Relaxed point defects in Ga4Rh2Cu (R3m)

Each is one defect in a periodic cell, named by the atoms that it adds and removes. Nearby atoms may have rearranged, and its site needn't be the most stable one. Unless it was free, the lattice is the bulk crystal's, which may come from another functional.

One interstitial He atom (Cu3Ga12HeRh6), relaxed in r2SCAN with the lattice free:
22
Lattice="0 -2.4253 6.7948 -6.3134 -3.647 -0.0033 0 -7.2941 -0.0065" pbc="T T T"
He -4.196 -7.31 0.316
Ga -2.001 -8.571 0.821
Ga -0.078 -4.924 0.825
Ga -4.196 -4.776 0.85
Cu -4.196 -9.728 1.87
Cu -6.3 -6.091 1.892
Cu -2.091 -6.091 1.892
Ga -6.3 -10.953 2.614
Ga -2.091 -3.659 2.621
Ga -4.196 -7.3 2.702
Rh -6.285 -8.509 3.347
Rh -2.107 -8.509 3.347
Rh -4.196 -4.893 3.359
Ga -4.196 -9.736 4.491
Ga -6.303 -6.087 4.561
Ga -2.088 -6.087 4.561
Rh -6.285 -10.941 5.144
Rh -4.196 -7.324 5.197
Rh -2.107 -3.647 5.151
Ga -2.07 -8.513 6.161
Ga -4.196 -4.889 6.159
Ga -0.009 -4.866 6.164
